Relaxed structures from a DFT study of the aqueous equilibrium [Ga(C2H4NO2)(H2O)4]²⁺ ⇌ [Ga(C2H4NO2)(OH)(H2O)3]⁺ + H⁺; ligand, in any protonation state: glycinate

They can include metastable forms and fragments. Learned potentials proposed many of the starting structures.

A dissolved species (2 C, 1 Ga, 12 H, 1 N and 6 O atoms, charge +2, singlet), relaxed in B3LYP-D4 in a continuum of water:
22
pbc="F F F"
Ga 0.188 -0.353 0.205
N -1.119 1.152 -0.191
C -0.605 1.929 -1.344
C 0.57 1.23 -2.03
O 1.057 0.184 -1.436
O 1.017 1.684 -3.082
H -2.042 0.758 -0.401
H -1.247 1.753 0.629
H -0.246 2.908 -0.997
H -1.396 2.099 -2.085
O -0.716 -0.922 1.926
O 1.337 0.902 1.341
O 1.608 -1.757 0.448
O -0.994 -1.72 -0.762
H -0.182 -0.866 2.739
H 2.021 -2.095 -0.367
H -0.651 -2.63 -0.799
H 0.914 1.336 2.103
H -1.924 -1.789 -0.482
H -1.139 -1.799 1.929
H 1.373 -2.532 0.989
H 2.174 0.528 1.668

A dissolved species (2 C, 1 Ga, 14 H, 1 N and 7 O atoms, charge +2, singlet), relaxed in B3LYP-D4 in a continuum of water:
25
pbc="F F F"
Ga -0.368 -0.228 -0.589
N 0.852 -0.493 1.046
C 1.829 0.551 1.456
C 1.184 1.785 2.095
O 0.43 2.549 1.339
O 1.391 2.061 3.269
H 0.267 -0.748 1.851
H 1.391 -1.341 0.839
H 2.522 0.127 2.192
H 2.398 0.862 0.569
O -1.981 0.379 0.525
O -1.663 -0.228 -2.185
O 1.03 -1.088 -1.809
O 0.22 1.522 -0.936
O -1.044 -2.134 -0.175
H -2.31 -0.233 1.207
H -1.852 1.238 0.966
H -2.608 -0.168 -1.959
H -1.578 -0.967 -2.814
H 0.783 -1.905 -2.276
H 1.404 -0.486 -2.476
H 0.346 2.202 0.358
H -0.35 2.001 -1.556
H -0.42 -2.866 -0.326
H -1.875 -2.393 -0.61

A dissolved species (2 C, 1 Ga, 14 H, 1 N and 7 O atoms, charge +2, singlet), relaxed in B3LYP-D4 in a continuum of water:
25
pbc="F F F"
Ga -0.428 0.398 -0.646
N -0.406 -0.7 1.106
C 0.646 -0.45 2.107
C 2.008 -0.91 1.65
O 2.238 -1.507 0.61
O 2.945 -0.617 2.537
H -1.309 -0.511 1.554
H -0.433 -1.7 0.875
H 0.692 0.621 2.341
H 0.422 -0.984 3.044
O 0.721 -1.029 -1.553
O 0.885 1.616 -0.159
O -0.679 1.207 -2.532
O -2.013 -0.792 -1.277
O -1.959 1.568 0.118
H 3.814 -0.944 2.233
H 1.216 -0.713 -2.328
H 1.388 -1.338 -0.888
H 1.31 2.021 -0.928
H -1.527 1.01 -2.965
H -0.561 2.171 -2.582
H -1.769 -1.699 -1.533
H -2.792 -0.869 -0.7
H -1.652 2.463 0.347
H -2.755 1.686 -0.43

A dissolved species (2 C, 1 Ga, 14 H, 1 N and 7 O atoms, charge +2, singlet), relaxed in B3LYP-D4 in a continuum of water:
25
pbc="F F F"
Ga -1.568 0.482 -0.077
N 3.589 -1.067 0.756
C 2.524 -0.801 -0.242
C 1.234 -0.368 0.429
O 0.281 -0.131 -0.394
O 1.179 -0.274 1.666
H 4.461 -1.356 0.291
H 3.322 -1.817 1.409
H 2.351 -1.716 -0.825
H 2.869 -0.012 -0.923
O -1.297 0.461 1.935
O -3.318 1.058 0.117
O -1.643 0.472 -2.151
O -2.058 -1.534 -0.065
O -0.775 2.396 -0.063
H 3.8 -0.232 1.321
H -0.352 0.158 2.085
H -1.878 -0.162 2.403
H -3.834 0.945 -0.694
H -2.139 1.212 -2.543
H -0.773 0.466 -2.588
H -1.539 -2.102 -0.66
H -2.994 -1.713 -0.263
H -1.424 3.091 -0.266
H -0.018 2.545 -0.655

A dissolved species (2 C, 1 Ga, 12 H, 1 N and 6 O atoms, charge +2, singlet), relaxed in B3LYP-D4 in a continuum of water:
22
pbc="F F F"
Ga -0.132 -0.426 -0.05
N 0.11 1.523 -0.587
C 0.799 2.225 0.52
C 1.453 1.243 1.493
O 2.231 1.655 2.351
O 1.114 -0.006 1.371
H 0.669 1.567 -1.444
H -0.786 1.971 -0.802
H 0.065 2.807 1.095
H 1.561 2.918 0.14
O -1.736 0.05 1.114
O -0.332 -2.324 0.613
O -1.431 -0.777 -1.558
O 1.38 -1.066 -1.256
H -1.651 -0.169 2.058
H -2.608 -0.275 0.829
H -1.227 -2.609 0.867
H 0.04 -3.029 0.054
H -1.167 -0.47 -2.445
H -1.718 -1.702 -1.662
H 2.193 -1.345 -0.799
H 1.17 -1.762 -1.904

A dissolved species (2 C, 1 Ga, 12 H, 1 N and 6 O atoms, charge +2, singlet), relaxed in B3LYP-D4 in a continuum of water:
22
pbc="F F F"
Ga -0.321 -0.232 0.215
N 0.85 1.372 -0.235
C 1.788 0.977 -1.31
C 1.368 -0.333 -1.978
O 1.935 -0.707 -3.002
O 0.428 -1.01 -1.39
H 1.358 1.708 0.588
H 0.254 2.147 -0.543
H 1.869 1.76 -2.074
H 2.788 0.814 -0.881
O -1.914 0.51 -0.819
O -1.044 0.642 1.888
O -1.415 -1.887 0.581
O 1.146 -1.037 1.379
H 0.977 -1.093 2.336
H -2.736 0.662 -0.321
H -1.204 -2.393 1.386
H -1.796 0.194 2.314
H 1.488 -1.906 1.104
H -2.16 0.022 -1.625
H -1.276 1.587 1.838
H -2.384 -1.798 0.547

A dissolved species (2 C, 1 Ga, 14 H, 1 N and 7 O atoms, charge +2, singlet), relaxed in B3LYP-D4 in a continuum of water:
25
pbc="F F F"
Ga -0.709 -0.47 1.234
N 1.795 1.369 -2.082
C 0.919 0.331 -2.679
C 0.078 -0.381 -1.634
O 0.212 0.044 -0.433
O -0.667 -1.3 -2.009
H 2.468 0.966 -1.415
H 1.252 2.081 -1.573
H 1.549 -0.4 -3.204
H 0.256 0.812 -3.41
O -2.168 0.889 0.657
O 0.87 -1.779 1.52
O -1.528 -0.885 2.842
O -1.684 -1.97 0.281
O 0.4 1.099 2.023
H 2.335 1.854 -2.812
H -1.456 -1.878 -0.693
H -1.86 1.627 0.103
H -2.653 1.287 1.399
H 1.735 -1.475 1.194
H 1.003 -2.033 2.45
H -1.41 -0.191 3.507
H -2.652 -1.922 0.36
H 1.142 1.392 1.467
H 0.771 0.933 2.906

A dissolved species (2 C, 1 Ga, 14 H, 1 N and 7 O atoms, charge +2, singlet), relaxed in B3LYP-D4 in a continuum of water:
25
pbc="F F F"
Ga -0.048 0.88 1.026
N 0.756 -1.343 -2.895
C 1.11 -2.217 -1.75
C 0.849 -1.549 -0.411
O 0.351 -0.37 -0.462
O 1.13 -2.182 0.62
H -0.239 -1.079 -2.881
H 0.939 -1.821 -3.788
H 0.517 -3.139 -1.818
H 2.174 -2.479 -1.825
O 1.611 1.686 1.234
O 0.356 -0.503 2.448
O -1.977 0.093 1.014
O -0.692 2.179 -0.449
O -0.887 2.081 2.481
H 1.301 -0.469 -2.893
H 1.817 2.26 0.482
H 0.689 -1.301 1.933
H -0.413 -0.798 2.964
H -2.076 -0.683 0.436
H -2.681 0.712 0.753
H -1.123 2.989 -0.128
H -1.296 1.796 -1.109
H -0.359 2.88 2.651
H -1.807 2.379 2.369

A dissolved species (2 C, 1 Ga, 12 H, 1 N and 6 O atoms, charge +2, singlet), relaxed in B3LYP-D4 in a continuum of water:
22
pbc="F F F"
Ga 0.939 -1.191 -0.461
N -2.441 1.691 0.168
C -1.16 2.424 0.313
C 0.05 1.528 0.128
O -0.218 0.287 -0.116
O 1.175 2.026 0.218
H -2.536 0.938 0.863
H -2.535 1.261 -0.763
H -1.125 2.874 1.314
H -1.129 3.228 -0.434
O 2.616 -0.065 -0.347
O 1.593 -2.064 1.184
O 1.388 -1.872 -2.084
O -0.771 -2.314 -0.259
H 2.311 0.87 -0.15
H 0.719 -2.483 -2.428
H -1.346 -2.121 0.502
H 2.287 -1.607 1.693
H 3.137 -0.042 -1.169
H -3.238 2.331 0.293
H -0.659 -3.281 -0.282
H 0.943 -2.419 1.817

A dissolved species (2 C, 1 Ga, 14 H, 1 N and 7 O atoms, charge +2, singlet), relaxed in B3LYP-D4 in a continuum of water:
25
pbc="F F F"
Ga -0.681 0.179 0.124
N 1.281 0.782 0.141
C 2.249 0.293 -0.878
C 2.65 -1.173 -0.69
O 3.802 -1.476 -0.41
O 1.728 -2.09 -0.868
H 1.238 1.803 0.046
H 1.667 0.624 1.079
H 3.165 0.893 -0.823
H 1.799 0.418 -1.872
O -1.204 1.75 -1.07
O -0.475 -0.989 -1.336
O -0.292 -1.227 1.571
O -2.695 -0.203 0.375
O -0.965 1.5 1.673
H -1.758 2.458 -0.695
H -1.606 1.501 -1.92
H -1.208 -1.616 -1.423
H 0.796 -1.694 -1.119
H 0.047 -2.068 1.216
H -1.009 -1.454 2.189
H -3.24 -0.044 -0.416
H -2.913 -1.102 0.678
H -0.478 1.32 2.496
H -1.897 1.615 1.931

A dissolved species (2 C, 1 Ga, 12 H, 1 N and 6 O atoms, charge +2, singlet), relaxed in B3LYP-D4 in a continuum of water:
22
pbc="F F F"
Ga -0.702 -0.346 0.352
N 0.438 1.191 1.123
C 1.601 1.518 0.282
C 1.661 0.582 -0.896
O 0.801 -0.288 -1.079
O 2.668 0.761 -1.697
H -0.165 2.012 1.236
H 0.739 0.921 2.064
H 1.54 2.545 -0.106
H 2.544 1.429 0.841
O -1.652 1.025 -0.889
O -2.012 -0.355 1.65
O -1.424 -1.881 -0.794
O 0.54 -1.716 1.289
H 2.65 0.13 -2.446
H -1.573 0.868 -1.847
H -2.604 1.117 -0.707
H -2.661 -1.061 1.518
H -1.091 -1.937 -1.707
H -2.395 -1.918 -0.855
H 1.01 -2.342 0.71
H 0.086 -2.255 1.959

A dissolved species (2 C, 1 Ga, 12 H, 1 N and 6 O atoms, charge +2, singlet), relaxed in B3LYP-D4 in a continuum of water:
22
pbc="F F F"
Ga -0.64 -0.903 -0.937
N 1.573 2.154 1.874
C 1.678 1.99 0.404
C 0.791 0.887 -0.1
O 0.058 0.214 0.685
O 0.762 0.608 -1.331
H 0.616 2.396 2.168
H 2.194 2.91 2.196
H 2.721 1.765 0.144
H 1.394 2.934 -0.081
O 0.894 -2.197 -0.483
O -1.859 -2.061 0.186
O -2.152 0.486 -1.026
O -0.879 -1.516 -2.649
H -2.52 0.8 -0.181
H -2.57 -1.605 0.672
H 1.055 -2.39 0.457
H -1.476 -2.279 -2.676
H -2.909 0.224 -1.579
H 1.844 1.297 2.378
H -1.425 -2.658 0.821
H 0.85 -3.055 -0.94

A dissolved species (2 C, 1 Ga, 12 H, 1 N and 6 O atoms, charge +2, singlet), relaxed in B3LYP-D4 in a continuum of water:
22
pbc="F F F"
Ga 0.187 -0.342 0.224
N -1.111 1.17 -0.165
C -0.632 1.906 -1.36
C 0.56 1.217 -2.027
O 1.063 0.189 -1.414
O 1.001 1.659 -3.086
H -2.045 0.782 -0.329
H -1.2 1.797 0.64
H -0.306 2.915 -1.068
H -1.435 2.01 -2.101
O -0.738 -0.917 1.931
O 1.34 0.903 1.368
O 1.593 -1.76 0.479
O -1.009 -1.666 -0.786
H -0.226 -0.822 2.754
H 2.023 -2.084 -0.333
H -0.562 -2.457 -1.135
H 0.926 1.301 2.155
H -1.818 -1.982 -0.348
H -1.132 -1.807 1.949
H 1.329 -2.546 0.989
H 2.192 0.536 1.663

A dissolved species (2 C, 1 Ga, 12 H, 1 N and 6 O atoms, charge +2, singlet), relaxed in B3LYP-D4 in a continuum of water:
22
pbc="F F F"
Ga 0.18 -0.358 0.201
N -1.122 1.149 -0.202
C -0.586 1.938 -1.338
C 0.58 1.229 -2.029
O 1.053 0.172 -1.441
O 1.034 1.684 -3.077
H -2.039 0.757 -0.435
H -1.268 1.743 0.62
H -0.207 2.901 -0.968
H -1.369 2.141 -2.079
O -0.723 -0.912 1.927
O 1.332 0.907 1.325
O 1.595 -1.767 0.451
O -0.998 -1.736 -0.751
H -0.2 -0.829 2.744
H 2.006 -2.109 -0.364
H -0.692 -2.659 -0.711
H 0.936 1.281 2.132
H -1.944 -1.753 -0.523
H -1.127 -1.798 1.943
H 1.354 -2.54 0.991
H 2.204 0.559 1.584

A dissolved species with 12 outer waters (2 C, 1 Ga, 38 H, 1 N and 19 O atoms, charge +2, singlet), relaxed in B3LYP-D4 in a continuum of water:
61
pbc="F F F"
Ga -1.219 0.689 0.195
N 3.032 -0.637 0.224
C 2.967 0.528 1.133
C 1.524 0.954 1.358
O 0.747 0.733 0.369
O 1.198 1.474 2.442
H 4.021 -0.936 0.072
H 2.599 -0.435 -0.702
H 3.518 1.368 0.686
H 3.436 0.267 2.089
O -1.357 1.822 1.863
O -3.116 0.607 0.071
O -0.932 -0.382 -1.54
O -1.157 -1.113 1.188
O -1.037 2.431 -0.856
H 2.499 -1.419 0.654
H -0.499 1.771 2.359
H -2.127 1.576 2.44
H -3.397 -0.265 -0.242
H -1.349 0.056 -2.335
H 0.028 -0.488 -1.778
H -0.24 -1.501 1.343
H -1.649 -1.792 0.65
H -1.898 2.664 -1.279
H -0.381 2.366 -1.608
O -1.96 0.95 -3.63
H -2.664 1.484 -3.191
H -2.39 0.471 -4.354
O 1.673 -0.288 -2.308
H 1.448 0.616 -2.644
H 1.954 -0.797 -3.083
O 1.05 -4.879 2.017
H 0.151 -5.193 2.205
H 1.297 -5.331 1.194
O 1.629 4.279 -4.213
H 1.986 4.106 -5.099
H 0.998 5.005 -4.344
O -3.697 0.901 2.806
H -3.314 0.116 3.251
H -3.703 0.673 1.846
O -2.384 -2.638 -0.637
H -1.893 -2.065 -1.261
H -2.054 -3.536 -0.796
O 0.835 -0.816 4.213
H -0.143 -0.906 4.218
H 0.993 0.055 3.802
O 1.197 -2.14 1.798
H 1.192 -1.778 2.718
H 1.143 -3.122 1.886
O 0.53 2.086 -2.998
H -0.242 1.774 -3.514
H 0.898 2.871 -3.473
O -3.55 2.339 -1.894
H -3.607 1.687 -1.137
H -4.331 2.909 -1.85
O 5.757 -1.38 -0.106
H 5.915 -2.336 -0.046
H 6.128 -1.127 -0.966
O -1.987 -1.121 3.824
H -2.31 -1.993 4.097
H -1.755 -1.215 2.87

A dissolved species with 12 outer waters (2 C, 1 Ga, 36 H, 1 N and 18 O atoms, charge +2, singlet), relaxed in B3LYP-D4 in a continuum of water:
58
pbc="F F F"
Ga -0.051 0.178 -0.55
N -1.538 1.56 -0.824
C -1.031 2.607 -1.732
C 0.141 2.087 -2.565
O 0.67 0.981 -2.182
O 0.559 2.732 -3.538
H -2.348 1.091 -1.254
H -1.871 1.953 0.07
H -0.655 3.457 -1.144
H -1.815 2.98 -2.404
O -0.79 -0.656 1.095
O 0.947 1.506 0.611
O 1.593 -1.002 -0.561
O -1.055 -1.238 -1.649
H -0.077 -0.794 1.791
H 2.007 -1.125 -1.461
H -0.584 -1.509 -2.502
H 0.567 1.767 1.496
H -1.215 -2.067 -1.132
H -1.174 -1.554 0.938
H 1.515 -1.882 -0.102
H 1.902 1.277 0.77
O 0.18 -1.886 -3.858
H 1.13 -1.722 -3.639
H 0.12 -2.829 -4.075
O 1.284 -3.175 0.987
H 1.282 -2.674 1.83
H 1.969 -3.856 1.075
O -3.014 0.074 3.535
H -2.939 0.826 2.901
H -3.096 -0.715 2.978
O 2.667 -1.139 -3.013
H 3.465 -1.659 -3.193
H 2.789 -0.265 -3.471
O -1.33 -3.147 0.224
H -1.961 -3.852 0.431
H -0.436 -3.452 0.505
O -3.521 -0.103 -2.415
H -4.269 -0.513 -1.955
H -2.755 -0.678 -2.212
O -2.537 2.251 1.872
H -1.663 2.438 2.292
H -3.081 3.035 2.039
O -0.033 2.3 2.961
H 0.401 3.068 3.363
H -0.118 1.617 3.672
O 3.472 0.621 0.797
H 3.797 0.333 1.664
H 3.101 -0.181 0.377
O 1.075 -1.121 2.906
H 1.827 -0.53 2.741
H 0.593 -0.729 3.677
O -0.533 0.201 4.632
H -0.564 0.231 5.6
H -1.471 0.086 4.319
O 2.816 1.229 -4.382
H 3.603 1.772 -4.224
H 2.055 1.794 -4.109

A dissolved species (2 C, 1 Ga, 11 H, 1 N and 6 O atoms, charge +1, singlet), relaxed in B3LYP-D4 in a continuum of water:
21
pbc="F F F"
Ga 0.642 0 -0.04
N -0.652 0.356 1.524
C -2.038 0.403 1.017
C -2.137 -0.136 -0.411
O -1.022 -0.352 -1.029
O -3.246 -0.316 -0.918
H -0.405 1.225 2.003
H -0.541 -0.394 2.212
H -2.388 1.445 0.992
H -2.722 -0.167 1.66
O 1.584 -0.398 -1.852
O 0.447 1.997 -0.658
O 0.653 -2.055 0.407
O 2.215 0.317 0.893
H 0.269 -2.631 -0.276
H 2.999 0.275 0.326
H 2.411 -0.905 -1.779
H 1.28 2.498 -0.626
H 0.085 2.13 -1.55
H 1.534 -2.416 0.602
H 1.03 -0.875 -2.494

A dissolved species (2 C, 1 Ga, 11 H, 1 N and 6 O atoms, charge +1, singlet), relaxed in B3LYP-D4 in a continuum of water:
21
pbc="F F F"
Ga -0.422 1.639 -0.44
N 1.21 -2.516 0.215
C -0.103 -2.421 0.899
C -0.73 -1.045 0.759
O -0.051 -0.199 0.071
O -1.824 -0.842 1.302
H 1.13 -2.327 -0.794
H 1.61 -3.459 0.324
H 0.039 -2.65 1.964
H -0.778 -3.172 0.466
O -2.104 1.703 0.762
O 1.336 1.314 -1.65
O 0.385 2.934 0.585
O -1.459 1.844 -1.941
H -0.941 1.737 -2.752
H -1.994 2.281 1.535
H 2.093 0.957 -1.155
H 1.252 3.18 0.23
H 1.89 -1.844 0.598
H -2.208 0.772 1.112
H 1.67 2.115 -2.09

A dissolved species (2 C, 1 Ga, 13 H, 1 N and 7 O atoms, charge +1, singlet), relaxed in B3LYP-D4 in a continuum of water:
24
pbc="F F F"
Ga 0.74 0.51 0.579
N -1.229 -1.576 -1.602
C -2.345 -1.057 -0.777
C -1.963 -0.866 0.691
O -2.878 -0.768 1.515
O -0.711 -0.824 0.985
H -1.514 -1.655 -2.585
H -0.373 -0.923 -1.546
H -3.201 -1.739 -0.849
H -2.644 -0.08 -1.183
O 0.759 0.153 -1.275
O 2.164 -1.011 0.933
O 0.871 1.095 2.344
O 2.294 1.942 0.223
O -0.727 1.962 0.129
H -0.937 -2.512 -1.294
H 1.625 -0.133 -1.599
H 2.78 -1.208 0.207
H 2.716 -0.834 1.714
H 0.218 0.627 2.884
H 2.853 1.756 -0.549
H 2.902 2.065 0.971
H -0.807 2.659 0.802
H -0.597 2.417 -0.72

A dissolved species (2 C, 1 Ga, 9 H, 1 N and 5 O atoms, charge +1, singlet), relaxed in B3LYP-D4 in a continuum of water:
18
pbc="F F F"
Ga -0.636 0.258 -0.334
N 0.372 -0.221 1.411
C 1.16 -1.447 1.167
C 1.314 -1.719 -0.326
O 0.551 -1.023 -1.121
O 2.099 -2.573 -0.726
H -0.282 -0.351 2.189
H 0.988 0.553 1.681
H 2.155 -1.387 1.628
H 0.635 -2.313 1.598
O -1.146 0.657 -2.287
O 0.085 2.122 -0.276
O -2.403 0.057 0.075
H -0.411 0.794 -2.909
H -1.779 1.379 -2.441
H 0.115 2.586 0.581
H -0.274 2.753 -0.926
H -2.542 -0.126 1.016

A dissolved species with 12 outer waters (2 C, 1 Ga, 35 H, 1 N and 18 O atoms, charge +1, singlet), relaxed in B3LYP-D4 in a continuum of water:
57
pbc="F F F"
Ga -0.191 -0.062 0.229
N -1.352 0.393 1.901
C -2.704 -0.172 1.742
C -2.98 -0.498 0.279
O -1.96 -0.55 -0.491
O -4.137 -0.721 -0.115
H -1.409 1.416 1.983
H -0.917 0.049 2.759
H -3.48 0.508 2.121
H -2.78 -1.117 2.301
O 0.461 -0.583 -1.625
O -0.508 1.844 -0.545
O 0.097 -1.993 0.898
O 1.511 0.487 0.882
H -0.429 -2.663 0.365
H 2.142 -0.253 0.842
H 1.391 -0.914 -1.748
H 0.355 2.242 -0.811
H -1.1 1.828 -1.355
H 1.058 -2.232 0.792
H -0.15 -1.177 -2.135
O 0.4 -1.71 3.808
H 0.268 -1.933 2.868
H 0.851 -0.838 3.786
O 2.176 2.436 -0.751
H 2.064 1.73 -0.045
H 2.476 3.234 -0.29
O 0.565 3.475 3.484
H 1.314 4.046 3.256
H 0.944 2.562 3.526
O -3.601 -0.594 -2.857
H -4.373 -0.665 -3.438
H -3.935 -0.703 -1.932
O 3.011 -1.337 -1.963
H 3.467 -0.464 -2.115
H 3.211 -1.891 -2.733
O 1.539 0.894 3.501
H 2.464 0.9 3.788
H 1.568 0.764 2.506
O 4.084 1.12 -2.219
H 4.087 1.452 -3.13
H 3.417 1.675 -1.742
O -1.329 -2.155 -2.919
H -1.15 -2.526 -3.796
H -2.173 -1.644 -2.998
O 2.747 -2.152 0.607
H 2.988 -1.996 -0.338
H 3.367 -2.812 0.952
O -1.323 -3.66 -0.598
H -1.344 -3.216 -1.479
H -0.905 -4.521 -0.754
O -2.139 1.794 -2.653
H -2.648 0.957 -2.763
H -1.674 1.919 -3.494
O -1.487 3.45 1.623
H -0.717 3.503 2.236
H -1.129 3.075 0.795
